Relaxed structures from a DFT study of an adlayer of NH3 on Al/Ni-terminated NiAl(110)

They can include metastable forms and reference structures, such as a clean host or a free molecule. Learned potentials proposed many of the starting structures, and made any amorphous part.

A slab (Al32H3NNi32), relaxed in rev-vdW-DF2 with the first 32 atoms held:
68
Lattice="9.9787 0 0 -3.3262 9.408 0 0 0 22.5" pbc="T T F"
Ni 0 0 6
Al 2.495 0 6
Ni 4.989 0 6
Al 7.484 0 6
Al -0.832 2.352 6
Ni 1.663 2.352 6
Al 4.158 2.352 6
Ni 6.652 2.352 6
Ni -1.663 4.704 6
Al 0.832 4.704 6
Ni 3.326 4.704 6
Al 5.821 4.704 6
Al -2.495 7.056 6
Ni 0 7.056 6
Al 2.495 7.056 6
Ni 4.989 7.056 6
Al 0.832 1.176 8.037
Ni 3.326 1.176 8.037
Al 5.821 1.176 8.037
Ni 8.316 1.176 8.037
Ni 0 3.528 8.037
Al 2.495 3.528 8.037
Ni 4.989 3.528 8.037
Al 7.484 3.528 8.037
Al -0.832 5.88 8.037
Ni 1.663 5.88 8.037
Al 4.158 5.88 8.037
Ni 6.653 5.88 8.037
Ni -1.663 8.232 8.037
Al 0.832 8.232 8.037
Ni 3.326 8.232 8.037
Al 5.821 8.232 8.037
Ni 0.002 0.001 10.025
Al -0.831 2.357 10.05
Ni 1.66 2.352 10.024
Ni -1.662 4.706 10.024
Ni 3.326 4.707 10.025
Al 5.825 4.707 10.049
Ni -0.001 7.054 10.024
Al 2.49 7.054 10.049
Ni 4.99 7.054 10.024
Al -0.833 9.403 10.048
Ni 5.001 0.017 10.06
Ni 6.641 2.336 10.058
Al 4.155 2.354 10.062
Al 0.833 4.703 10.057
Al 7.482 7.057 10.058
Al 4.16 9.406 10.061
Ni 3.311 1.167 11.962
Ni 8.327 1.183 11.964
Ni 0.005 3.529 11.98
Ni 4.993 3.544 11.964
Ni 1.665 5.875 11.98
Ni 6.651 5.884 11.981
Ni -1.668 8.232 11.981
Ni 3.323 8.218 11.963
Al 7.493 3.539 12.133
Al 0.824 8.22 12.133
Al 0.831 1.176 12.155
Al 2.503 3.522 12.158
Al -0.831 5.88 12.153
Al 4.158 5.881 12.155
Al 5.813 8.237 12.158
Al 5.821 1.178 12.326
N 5.788 1.16 14.417
H 4.822 1.046 14.749
H 6.356 0.385 14.78
H 6.154 2.04 14.799

A slab (Al32H3NNi32), relaxed in rev-vdW-DF2 with the first 32 atoms held:
68
Lattice="9.9787 0 0 -3.3262 9.408 0 0 0 22.5" pbc="T T F"
Ni 0 0 6
Al 2.495 0 6
Ni 4.989 0 6
Al 7.484 0 6
Al -0.832 2.352 6
Ni 1.663 2.352 6
Al 4.158 2.352 6
Ni 6.652 2.352 6
Ni -1.663 4.704 6
Al 0.832 4.704 6
Ni 3.326 4.704 6
Al 5.821 4.704 6
Al -2.495 7.056 6
Ni 0 7.056 6
Al 2.495 7.056 6
Ni 4.989 7.056 6
Al 0.832 1.176 8.037
Ni 3.326 1.176 8.037
Al 5.821 1.176 8.037
Ni 8.316 1.176 8.037
Ni 0 3.528 8.037
Al 2.495 3.528 8.037
Ni 4.989 3.528 8.037
Al 7.484 3.528 8.037
Al -0.832 5.88 8.037
Ni 1.663 5.88 8.037
Al 4.158 5.88 8.037
Ni 6.653 5.88 8.037
Ni -1.663 8.232 8.037
Al 0.832 8.232 8.037
Ni 3.326 8.232 8.037
Al 5.821 8.232 8.037
Ni 5 0.001 10.018
Al 7.489 0.007 10.05
Ni 1.652 2.348 10.016
Ni 6.646 2.356 10.033
Ni 8.318 4.693 10.018
Ni 4.989 7.068 10.017
Ni -3.321 9.404 10.032
Al 9.143 2.346 10.051
Al 4.156 2.352 10.053
Al 0.848 4.725 10.109
Ni 3.32 4.709 10.054
Al 5.821 4.705 10.053
Al 2.48 7.034 10.108
Al -2.493 7.055 10.053
Ni 0.008 7.05 10.053
Al -0.83 9.407 10.053
Ni 3.326 1.174 11.98
Ni 8.316 1.176 11.988
Ni -0.026 3.49 11.977
Ni 4.98 3.533 11.985
Ni 6.656 5.88 11.98
Ni -1.654 8.224 11.985
Ni 3.354 8.27 11.974
Al 2.489 3.483 12.1
Al -0.865 5.862 12.104
Al 4.2 5.898 12.102
Al 0.836 8.27 12.105
Al 0.834 1.165 12.164
Al 5.818 1.184 12.165
Al 7.474 3.527 12.164
Ni 1.671 5.877 12.208
Al 5.831 8.233 12.165
N 1.719 5.889 14.331
H 2.304 5.136 14.71
H 0.784 5.773 14.734
H 2.104 6.777 14.671

A slab (Al32H6N2Ni32), relaxed in rev-vdW-DF2 with the first 32 atoms held:
72
Lattice="9.9787 0 0 -3.3262 9.408 0 0 0 22.5" pbc="T T F"
Ni 0 0 6
Al 2.495 0 6
Ni 4.989 0 6
Al 7.484 0 6
Al -0.832 2.352 6
Ni 1.663 2.352 6
Al 4.158 2.352 6
Ni 6.652 2.352 6
Ni -1.663 4.704 6
Al 0.832 4.704 6
Ni 3.326 4.704 6
Al 5.821 4.704 6
Al -2.495 7.056 6
Ni 0 7.056 6
Al 2.495 7.056 6
Ni 4.989 7.056 6
Al 0.832 1.176 8.037
Ni 3.326 1.176 8.037
Al 5.821 1.176 8.037
Ni 8.316 1.176 8.037
Ni 0 3.528 8.037
Al 2.495 3.528 8.037
Ni 4.989 3.528 8.037
Al 7.484 3.528 8.037
Al -0.832 5.88 8.037
Ni 1.663 5.88 8.037
Al 4.158 5.88 8.037
Ni 6.653 5.88 8.037
Ni -1.663 8.232 8.037
Al 0.832 8.232 8.037
Ni 3.326 8.232 8.037
Al 5.821 8.232 8.037
Ni 0.002 0.003 10.022
Ni 1.661 2.349 10.022
Al 9.143 2.355 10.04
Ni 3.328 4.707 10.022
Al 5.824 4.701 10.038
Al 2.491 7.059 10.04
Ni 4.987 7.053 10.022
Al -0.828 9.405 10.038
Ni 5.001 0.017 10.054
Ni 6.641 2.335 10.053
Al 4.153 2.355 10.062
Ni -1.652 4.721 10.054
Al 0.836 4.701 10.059
Ni -0.012 7.039 10.054
Al 7.479 7.059 10.062
Al 4.163 9.405 10.059
Ni 3.307 1.168 11.961
Ni 8.33 1.178 11.962
Ni 0.003 3.514 11.962
Ni 4.99 3.548 11.962
Ni 1.677 5.882 11.962
Ni 6.633 5.873 11.962
Ni 3.329 8.217 11.961
Ni -1.663 8.253 11.961
Al 7.487 3.526 12.115
Al 0.834 8.23 12.114
Al 0.83 1.177 12.153
Al 2.496 3.527 12.159
Al 4.156 5.881 12.153
Al 5.822 8.231 12.159
Al 5.821 1.177 12.295
Al -0.832 5.88 12.295
N 5.782 1.185 14.391
N -0.863 5.903 14.391
H 4.855 0.884 14.714
H 5.953 2.136 14.739
H -1.751 5.509 14.725
H -0.795 6.873 14.725
H 6.498 0.551 14.768
H -0.082 5.356 14.771

A slab (Al32H6N2Ni32), relaxed in rev-vdW-DF2 with the first 32 atoms held:
72
Lattice="9.9787 0 0 -3.3262 9.408 0 0 0 22.5" pbc="T T F"
Ni 0 0 6
Al 2.495 0 6
Ni 4.989 0 6
Al 7.484 0 6
Al -0.832 2.352 6
Ni 1.663 2.352 6
Al 4.158 2.352 6
Ni 6.652 2.352 6
Ni -1.663 4.704 6
Al 0.832 4.704 6
Ni 3.326 4.704 6
Al 5.821 4.704 6
Al -2.495 7.056 6
Ni 0 7.056 6
Al 2.495 7.056 6
Ni 4.989 7.056 6
Al 0.832 1.176 8.037
Ni 3.326 1.176 8.037
Al 5.821 1.176 8.037
Ni 8.316 1.176 8.037
Ni 0 3.528 8.037
Al 2.495 3.528 8.037
Ni 4.989 3.528 8.037
Al 7.484 3.528 8.037
Al -0.832 5.88 8.037
Ni 1.663 5.88 8.037
Al 4.158 5.88 8.037
Ni 6.653 5.88 8.037
Ni -1.663 8.232 8.037
Al 0.832 8.232 8.037
Ni 3.326 8.232 8.037
Al 5.821 8.232 8.037
Al -0.825 2.354 10.048
Ni 1.664 2.356 10.021
Al 4.164 2.354 10.048
Ni 6.653 2.356 10.021
Al 0.825 4.702 10.048
Ni 3.325 4.7 10.022
Al 5.815 4.702 10.048
Ni 8.314 4.7 10.022
Al 2.493 0.007 10.051
Al 7.483 0.007 10.051
Al -2.493 7.049 10.053
Al 2.496 7.049 10.053
Ni 0.013 7.07 10.051
Ni 5.002 7.07 10.051
Ni 1.65 9.393 10.056
Ni 6.64 9.393 10.056
Ni -1.66 8.235 11.946
Ni 3.329 8.235 11.946
Ni 3.335 1.193 11.962
Ni 8.324 1.193 11.962
Ni -0.001 3.529 11.979
Ni 4.989 3.529 11.979
Ni 1.653 5.862 11.962
Ni 6.643 5.862 11.962
Al 0.848 1.183 12.135
Al 5.837 1.183 12.135
Al 2.494 3.528 12.149
Al 7.484 3.528 12.149
Al -0.848 5.876 12.136
Al 4.141 5.876 12.136
Al 0.829 8.23 12.296
Al 5.819 8.23 12.296
N 0.878 8.255 14.395
N 5.868 8.255 14.395
H 1.856 8.219 14.707
H 6.846 8.218 14.706
H 0.443 9.118 14.745
H 5.434 9.117 14.746
H 0.381 7.444 14.781
H 5.37 7.443 14.781

A slab (Al32H6N2Ni32), relaxed in rev-vdW-DF2 with the first 32 atoms held:
72
Lattice="9.9787 0 0 -3.3262 9.408 0 0 0 22.5" pbc="T T F"
Ni 0 0 6
Al 2.495 0 6
Ni 4.989 0 6
Al 7.484 0 6
Al -0.832 2.352 6
Ni 1.663 2.352 6
Al 4.158 2.352 6
Ni 6.652 2.352 6
Ni -1.663 4.704 6
Al 0.832 4.704 6
Ni 3.326 4.704 6
Al 5.821 4.704 6
Al -2.495 7.056 6
Ni 0 7.056 6
Al 2.495 7.056 6
Ni 4.989 7.056 6
Al 0.832 1.176 8.037
Ni 3.326 1.176 8.037
Al 5.821 1.176 8.037
Ni 8.316 1.176 8.037
Ni 0 3.528 8.037
Al 2.495 3.528 8.037
Ni 4.989 3.528 8.037
Al 7.484 3.528 8.037
Al -0.832 5.88 8.037
Ni 1.663 5.88 8.037
Al 4.158 5.88 8.037
Ni 6.653 5.88 8.037
Ni -1.663 8.232 8.037
Al 0.832 8.232 8.037
Ni 3.326 8.232 8.037
Al 5.821 8.232 8.037
Al 2.498 0.005 10.044
Ni 4.986 0.001 10.02
Ni 1.664 2.349 10.021
Al -0.832 2.352 10.035
Ni 6.651 2.355 10.021
Ni 3.329 4.703 10.02
Al 5.818 4.699 10.044
Al 2.495 7.056 10.034
Al 7.482 0.002 10.06
Al 4.158 2.352 10.056
Ni -1.652 4.716 10.053
Al 0.834 4.702 10.06
Ni -0.008 7.041 10.055
Al -2.495 7.056 10.067
Ni 4.998 7.071 10.055
Ni 6.641 9.396 10.053
Ni 3.33 1.182 11.98
Ni 8.323 1.194 11.957
Ni -0.007 3.51 11.957
Ni 4.986 3.522 11.98
Ni 1.678 5.893 11.956
Ni 6.64 5.862 11.958
Ni -1.651 8.249 11.958
Ni 3.311 8.219 11.956
Al 0.841 1.185 12.134
Al 5.829 1.17 12.15
Al 7.475 3.519 12.134
Al 4.151 5.867 12.132
Al 0.838 8.245 12.132
Al 2.486 3.534 12.15
Al -0.839 5.884 12.3
Al 5.829 8.228 12.3
N -0.704 5.815 14.399
N 5.692 8.296 14.399
H 0.162 5.321 14.651
H 4.821 8.78 14.65
H -1.503 5.31 14.802
H -0.673 6.764 14.791
H 5.671 7.347 14.791
H 6.485 8.809 14.803

A slab (Al32H6N2Ni32), relaxed in rev-vdW-DF2 with the first 32 atoms held:
72
Lattice="9.9787 0 0 -3.3262 9.408 0 0 0 22.5" pbc="T T F"
Ni 0 0 6
Al 2.495 0 6
Ni 4.989 0 6
Al 7.484 0 6
Al -0.832 2.352 6
Ni 1.663 2.352 6
Al 4.158 2.352 6
Ni 6.652 2.352 6
Ni -1.663 4.704 6
Al 0.832 4.704 6
Ni 3.326 4.704 6
Al 5.821 4.704 6
Al -2.495 7.056 6
Ni 0 7.056 6
Al 2.495 7.056 6
Ni 4.989 7.056 6
Al 0.832 1.176 8.037
Ni 3.326 1.176 8.037
Al 5.821 1.176 8.037
Ni 8.316 1.176 8.037
Ni 0 3.528 8.037
Al 2.495 3.528 8.037
Ni 4.989 3.528 8.037
Al 7.484 3.528 8.037
Al -0.832 5.88 8.037
Ni 1.663 5.88 8.037
Al 4.158 5.88 8.037
Ni 6.653 5.88 8.037
Ni -1.663 8.232 8.037
Al 0.832 8.232 8.037
Ni 3.326 8.232 8.037
Al 5.821 8.232 8.037
Ni 0.003 -0.001 10.021
Al -0.832 2.352 10.034
Al 5.824 4.709 10.044
Ni 8.312 4.705 10.021
Ni -0.001 7.059 10.021
Al 2.495 7.056 10.035
Ni 4.991 7.053 10.021
Al -0.835 9.403 10.044
Ni 5 0.012 10.054
Ni 6.644 2.337 10.054
Ni 1.671 2.367 10.054
Al 4.158 2.352 10.067
Al 0.829 4.706 10.06
Ni 3.315 4.692 10.054
Al -2.495 7.056 10.056
Al 4.16 9.406 10.06
Ni 3.314 1.159 11.958
Ni 8.331 1.189 11.956
Ni -0.015 3.515 11.956
Ni 5.002 3.545 11.958
Ni 1.67 5.898 11.957
Ni 6.656 5.886 11.98
Ni -1.667 8.226 11.98
Ni 3.319 8.214 11.957
Al 0.825 1.164 12.133
Al 7.49 3.54 12.133
Al -0.823 5.874 12.15
Al 4.167 5.89 12.133
Al 0.822 8.222 12.133
Al 5.812 8.238 12.15
Al 5.813 1.181 12.3
Al 2.502 3.523 12.3
N 5.942 1.099 14.398
N 2.374 3.604 14.399
H 6.779 0.558 14.65
H 1.538 4.145 14.651
H 5.116 0.638 14.798
H 6.026 2.044 14.794
H 2.291 2.659 14.794
H 3.201 4.064 14.798

A slab (Al32H9N3Ni32), relaxed in rev-vdW-DF2 with the first 32 atoms held:
76
Lattice="9.9787 0 0 -3.3262 9.408 0 0 0 22.5" pbc="T T F"
Ni 0 0 6
Al 2.495 0 6
Ni 4.989 0 6
Al 7.484 0 6
Al -0.832 2.352 6
Ni 1.663 2.352 6
Al 4.158 2.352 6
Ni 6.652 2.352 6
Ni -1.663 4.704 6
Al 0.832 4.704 6
Ni 3.326 4.704 6
Al 5.821 4.704 6
Al -2.495 7.056 6
Ni 0 7.056 6
Al 2.495 7.056 6
Ni 4.989 7.056 6
Al 0.832 1.176 8.037
Ni 3.326 1.176 8.037
Al 5.821 1.176 8.037
Ni 8.316 1.176 8.037
Ni 0 3.528 8.037
Al 2.495 3.528 8.037
Ni 4.989 3.528 8.037
Al 7.484 3.528 8.037
Al -0.832 5.88 8.037
Ni 1.663 5.88 8.037
Al 4.158 5.88 8.037
Ni 6.653 5.88 8.037
Ni -1.663 8.232 8.037
Al 0.832 8.232 8.037
Ni 3.326 8.232 8.037
Al 5.821 8.232 8.037
Al 2.488 0.005 10.042
Al -0.826 2.348 10.039
Ni 1.673 2.37 10.049
Al 4.167 2.352 10.049
Ni 6.656 2.356 10.019
Ni 3.316 4.686 10.05
Al 5.816 4.707 10.038
Ni 8.313 4.699 10.019
Al -2.491 7.048 10.049
Ni 0.011 7.072 10.048
Al 2.501 7.052 10.041
Ni 5.003 7.072 10.049
Ni 1.651 9.392 10.049
Ni 6.639 9.393 10.05
Al 7.48 0.008 10.053
Al 0.823 4.705 10.053
Ni 3.333 1.179 11.943
Ni 1.66 5.884 11.947
Ni -1.663 8.225 11.942
Ni 3.322 8.234 11.947
Ni 8.32 1.196 11.962
Ni -0.017 3.517 11.962
Ni 5.004 3.537 11.958
Ni 6.649 5.863 11.958
Al 0.842 1.169 12.121
Al 5.83 1.188 12.139
Al 7.483 3.529 12.147
Al -0.839 5.868 12.14
Al 4.152 5.885 12.117
Al 2.494 3.527 12.275
Al 0.831 8.232 12.278
Al 5.821 8.232 12.276
N 2.496 3.554 14.377
N 5.813 8.233 14.378
N 0.803 8.264 14.384
H 3.307 3.034 14.734
H 1.627 3.133 14.73
H 2.547 4.529 14.697
H 0.646 7.316 14.746
H 6.647 7.747 14.73
H 4.97 7.75 14.713
H 1.701 8.617 14.736
H 0.044 8.882 14.697
H 5.801 9.202 14.72

A slab (Al32H9N3Ni32), relaxed in rev-vdW-DF2 with the first 32 atoms held:
76
Lattice="9.9787 0 0 -3.3262 9.408 0 0 0 22.5" pbc="T T F"
Ni 0 0 6
Al 2.495 0 6
Ni 4.989 0 6
Al 7.484 0 6
Al -0.832 2.352 6
Ni 1.663 2.352 6
Al 4.158 2.352 6
Ni 6.652 2.352 6
Ni -1.663 4.704 6
Al 0.832 4.704 6
Ni 3.326 4.704 6
Al 5.821 4.704 6
Al -2.495 7.056 6
Ni 0 7.056 6
Al 2.495 7.056 6
Ni 4.989 7.056 6
Al 0.832 1.176 8.037
Ni 3.326 1.176 8.037
Al 5.821 1.176 8.037
Ni 8.316 1.176 8.037
Ni 0 3.528 8.037
Al 2.495 3.528 8.037
Ni 4.989 3.528 8.037
Al 7.484 3.528 8.037
Al -0.832 5.88 8.037
Ni 1.663 5.88 8.037
Al 4.158 5.88 8.037
Ni 6.653 5.88 8.037
Ni -1.663 8.232 8.037
Al 0.832 8.232 8.037
Ni 3.326 8.232 8.037
Al 5.821 8.232 8.037
Ni 0.004 0.006 10.02
Ni 6.647 2.336 10.047
Ni 1.67 2.362 10.048
Al 9.145 2.353 10.03
Al 5.823 4.703 10.029
Ni -0.012 7.046 10.047
Al 2.493 7.058 10.029
Ni 4.987 7.052 10.017
Al -0.829 9.407 10.031
Ni 5.002 0.011 10.051
Al 4.157 2.352 10.066
Ni -1.657 4.72 10.051
Al 0.831 4.704 10.066
Ni 3.317 4.691 10.053
Al 7.48 7.06 10.059
Al 4.163 9.405 10.059
Ni 3.311 1.158 11.954
Ni 8.334 1.185 11.955
Ni -0.013 3.507 11.953
Ni 5.003 3.548 11.952
Ni 1.678 5.901 11.952
Ni 6.634 5.871 11.953
Ni 3.324 8.212 11.953
Ni -1.661 8.252 11.955
Al 0.826 1.167 12.137
Al 7.483 3.526 12.117
Al 4.167 5.892 12.13
Al 0.83 8.231 12.118
Al 5.821 8.232 12.149
Al 5.814 1.183 12.279
Al 2.492 3.524 12.279
Al -0.822 5.875 12.279
N 5.952 1.05 14.381
N 2.528 3.604 14.39
N -1.002 5.952 14.381
H 6.693 0.371 14.597
H -1.925 6.356 14.592
H 3.495 3.489 14.717
H 2.186 4.527 14.687
H 5.065 0.722 14.783
H 6.2 1.959 14.791
H 1.936 2.87 14.798
H -0.944 5.01 14.786
H -0.274 6.55 14.791

A slab (Al32H9N3Ni32), relaxed in rev-vdW-DF2 with the first 32 atoms held:
76
Lattice="9.9787 0 0 -3.3262 9.408 0 0 0 22.5" pbc="T T F"
Ni 0 0 6
Al 2.495 0 6
Ni 4.989 0 6
Al 7.484 0 6
Al -0.832 2.352 6
Ni 1.663 2.352 6
Al 4.158 2.352 6
Ni 6.652 2.352 6
Ni -1.663 4.704 6
Al 0.832 4.704 6
Ni 3.326 4.704 6
Al 5.821 4.704 6
Al -2.495 7.056 6
Ni 0 7.056 6
Al 2.495 7.056 6
Ni 4.989 7.056 6
Al 0.832 1.176 8.037
Ni 3.326 1.176 8.037
Al 5.821 1.176 8.037
Ni 8.316 1.176 8.037
Ni 0 3.528 8.037
Al 2.495 3.528 8.037
Ni 4.989 3.528 8.037
Al 7.484 3.528 8.037
Al -0.832 5.88 8.037
Ni 1.663 5.88 8.037
Al 4.158 5.88 8.037
Ni 6.653 5.88 8.037
Ni -1.663 8.232 8.037
Al 0.832 8.232 8.037
Ni 3.326 8.232 8.037
Al 5.821 8.232 8.037
Al 7.482 0.001 10.029
Ni 1.656 2.342 10.047
Al 4.16 2.351 10.031
Ni 6.658 2.367 10.047
Al 0.829 4.706 10.03
Ni 3.322 4.698 10.02
Al -2.493 7.055 10.029
Ni 0.013 7.067 10.047
Ni 4.992 7.06 10.016
Ni 0.009 0.013 10.053
Al 2.495 0.001 10.066
Al -0.831 2.353 10.066
Al 5.816 4.707 10.059
Ni 8.303 4.693 10.051
Al 2.499 7.052 10.059
Ni 1.657 9.393 10.051
Ni 3.338 1.197 11.954
Ni 8.301 1.155 11.952
Ni 0.016 3.547 11.953
Ni 4.971 3.52 11.955
Ni 1.661 5.86 11.955
Ni 6.655 5.9 11.953
Ni -1.678 8.212 11.952
Ni 3.344 8.242 11.953
Al 5.822 1.178 12.118
Al 2.501 3.536 12.138
Al -0.83 5.882 12.117
Al 4.158 5.881 12.15
Al 5.812 8.22 12.13
Al 0.834 1.18 12.278
Al 7.491 3.521 12.279
Al 0.822 8.236 12.279
N 0.775 1.114 14.389
N 7.358 3.663 14.381
N 0.994 8.158 14.381
H 6.651 4.379 14.593
H 1.898 7.718 14.598
H 1.2 0.235 14.71
H -0.207 1.136 14.69
H 1.279 1.91 14.8
H 7.063 2.769 14.792
H 8.259 3.947 14.784
H 0.24 7.593 14.79
H 0.973 9.103 14.782

A slab (Al32H9N3Ni32), relaxed in rev-vdW-DF2 with the first 32 atoms held:
76
Lattice="9.9787 0 0 -3.3262 9.408 0 0 0 22.5" pbc="T T F"
Ni 0 0 6
Al 2.495 0 6
Ni 4.989 0 6
Al 7.484 0 6
Al -0.832 2.352 6
Ni 1.663 2.352 6
Al 4.158 2.352 6
Ni 6.652 2.352 6
Ni -1.663 4.704 6
Al 0.832 4.704 6
Ni 3.326 4.704 6
Al 5.821 4.704 6
Al -2.495 7.056 6
Ni 0 7.056 6
Al 2.495 7.056 6
Ni 4.989 7.056 6
Al 0.832 1.176 8.037
Ni 3.326 1.176 8.037
Al 5.821 1.176 8.037
Ni 8.316 1.176 8.037
Ni 0 3.528 8.037
Al 2.495 3.528 8.037
Ni 4.989 3.528 8.037
Al 7.484 3.528 8.037
Al -0.832 5.88 8.037
Ni 1.663 5.88 8.037
Al 4.158 5.88 8.037
Ni 6.653 5.88 8.037
Ni -1.663 8.232 8.037
Al 0.832 8.232 8.037
Ni 3.326 8.232 8.037
Al 5.821 8.232 8.037
Al 7.482 0.001 10.03
Al 4.16 2.35 10.03
Ni 1.667 2.358 10.02
Al 0.83 4.706 10.031
Ni 3.334 4.714 10.048
Ni 8.31 4.689 10.047
Al -2.492 7.055 10.028
Ni 1.651 9.397 10.048
Ni 6.649 9.404 10.017
Al 2.49 0.004 10.059
Al -0.827 2.349 10.058
Ni 6.665 2.362 10.051
Al 5.821 4.704 10.066
Ni 4.981 7.043 10.053
Ni 0.007 7.072 10.051
Al 2.495 7.056 10.065
Ni 3.328 1.196 11.955
Ni 8.313 1.157 11.953
Ni 0.017 3.536 11.954
Ni 4.973 3.507 11.953
Ni 1.653 5.861 11.954
Ni 6.669 5.903 11.951
Ni -1.682 8.222 11.954
Ni 3.34 8.249 11.953
Al 0.831 1.176 12.15
Al 5.821 1.174 12.118
Al 2.487 3.52 12.136
Al -0.831 5.878 12.117
Al 5.828 8.245 12.131
Al 7.476 3.536 12.278
Al 4.155 5.878 12.279
Al 0.84 8.228 12.279
N 7.614 3.406 14.38
N 4.235 5.903 14.39
N 0.668 8.313 14.381
H 8.355 2.727 14.597
H -0.222 8.784 14.597
H 5.216 6.034 14.669
H 6.728 3.08 14.784
H 7.863 4.316 14.788
H 3.886 5.016 14.775
H 3.677 6.682 14.758
H 0.655 7.368 14.783
H 1.44 8.852 14.791

A slab (Al32H12N4Ni32), relaxed in rev-vdW-DF2 with the first 32 atoms held:
80
Lattice="9.9787 0 0 -3.3262 9.408 0 0 0 22.5" pbc="T T F"
Ni 0 0 6
Al 2.495 0 6
Ni 4.989 0 6
Al 7.484 0 6
Al -0.832 2.352 6
Ni 1.663 2.352 6
Al 4.158 2.352 6
Ni 6.652 2.352 6
Ni -1.663 4.704 6
Al 0.832 4.704 6
Ni 3.326 4.704 6
Al 5.821 4.704 6
Al -2.495 7.056 6
Ni 0 7.056 6
Al 2.495 7.056 6
Ni 4.989 7.056 6
Al 0.832 1.176 8.037
Ni 3.326 1.176 8.037
Al 5.821 1.176 8.037
Ni 8.316 1.176 8.037
Ni 0 3.528 8.037
Al 2.495 3.528 8.037
Ni 4.989 3.528 8.037
Al 7.484 3.528 8.037
Al -0.832 5.88 8.037
Ni 1.663 5.88 8.037
Al 4.158 5.88 8.037
Ni 6.653 5.88 8.037
Ni -1.663 8.232 8.037
Al 0.832 8.232 8.037
Ni 3.326 8.232 8.037
Al 5.821 8.232 8.037
Al 2.487 0.005 10.043
Al 7.476 0.005 10.039
Al -0.824 2.346 10.04
Al 4.166 2.346 10.043
Ni 1.675 2.369 10.044
Ni 6.664 2.369 10.044
Al 0.824 4.71 10.04
Ni 3.314 4.687 10.047
Al 5.813 4.71 10.043
Ni 8.303 4.687 10.047
Al -2.487 7.05 10.043
Ni 0.012 7.073 10.044
Al 2.503 7.05 10.04
Ni 5.001 7.072 10.044
Ni 1.651 9.391 10.047
Ni 6.64 9.391 10.046
Ni 3.327 1.176 11.946
Ni 8.316 1.176 11.94
Ni 0.001 3.528 11.94
Ni 4.99 3.528 11.946
Ni 1.663 5.88 11.94
Ni 6.653 5.88 11.946
Ni -1.663 8.232 11.946
Ni 3.327 8.232 11.94
Al 0.831 1.177 12.123
Al 5.823 1.176 12.123
Al -0.83 5.88 12.124
Al 4.157 5.881 12.124
Al 2.494 3.527 12.264
Al 7.484 3.527 12.264
Al 0.831 8.231 12.264
Al 5.82 8.231 12.264
N 7.512 3.531 14.371
N 2.492 3.55 14.371
N 0.855 8.236 14.371
N 5.814 8.258 14.371
H 2.233 2.62 14.724
H 6.715 2.988 14.726
H 8.391 3.111 14.696
H 3.433 3.792 14.704
H 1.814 4.248 14.7
H 7.441 4.5 14.706
H 5.577 7.323 14.726
H 0.032 7.731 14.723
H 1.713 7.776 14.7
H 6.748 8.524 14.706
H 5.118 8.941 14.696
H 0.828 9.207 14.704

A slab (Al32H12N4Ni32), relaxed in rev-vdW-DF2 with the first 32 atoms held:
80
Lattice="9.9787 0 0 -3.3262 9.408 0 0 0 22.5" pbc="T T F"
Ni 0 0 6
Al 2.495 0 6
Ni 4.989 0 6
Al 7.484 0 6
Al -0.832 2.352 6
Ni 1.663 2.352 6
Al 4.158 2.352 6
Ni 6.652 2.352 6
Ni -1.663 4.704 6
Al 0.832 4.704 6
Ni 3.326 4.704 6
Al 5.821 4.704 6
Al -2.495 7.056 6
Ni 0 7.056 6
Al 2.495 7.056 6
Ni 4.989 7.056 6
Al 0.832 1.176 8.037
Ni 3.326 1.176 8.037
Al 5.821 1.176 8.037
Ni 8.316 1.176 8.037
Ni 0 3.528 8.037
Al 2.495 3.528 8.037
Ni 4.989 3.528 8.037
Al 7.484 3.528 8.037
Al -0.832 5.88 8.037
Ni 1.663 5.88 8.037
Al 4.158 5.88 8.037
Ni 6.653 5.88 8.037
Ni -1.663 8.232 8.037
Al 0.832 8.232 8.037
Ni 3.326 8.232 8.037
Al 5.821 8.232 8.037
Ni 0.007 0.01 10.045
Al 7.484 0 10.021
Ni 1.656 2.343 10.045
Al 4.158 2.352 10.021
Ni 6.659 2.362 10.045
Al 0.832 4.704 10.021
Ni 3.333 4.713 10.045
Ni 8.309 4.695 10.045
Ni 4.982 7.047 10.045
Al -2.494 7.056 10.021
Ni 0.006 7.066 10.045
Ni 1.656 9.398 10.045
Al -0.83 2.351 10.064
Al 5.822 4.703 10.064
Al 2.496 7.055 10.063
Al -0.83 9.407 10.064
Ni 3.344 1.197 11.946
Ni 8.302 1.153 11.946
Ni 4.976 3.504 11.946
Ni 0.019 3.55 11.947
Ni 1.649 5.855 11.947
Ni 6.671 5.902 11.946
Ni -1.677 8.208 11.946
Ni 3.344 8.253 11.946
Al 5.826 1.172 12.119
Al 2.5 3.524 12.118
Al -0.826 5.877 12.119
Al 5.826 8.229 12.119
Al 0.843 1.167 12.263
Al 7.496 3.52 12.263
Al 4.17 5.872 12.263
Al 0.843 8.224 12.263
N 0.719 1.262 14.381
N 7.369 3.611 14.381
N 4.041 5.957 14.381
N 0.716 8.312 14.381
H 0.764 2.256 14.646
H 7.417 4.604 14.649
H 3.118 5.586 14.646
H -0.205 7.94 14.649
H -0.194 0.877 14.657
H 6.454 3.227 14.654
H 4.104 6.946 14.657
H 0.777 9.303 14.654
H 1.466 0.748 14.862
H 8.113 3.093 14.863
H 4.774 5.422 14.861
H 1.451 7.781 14.862
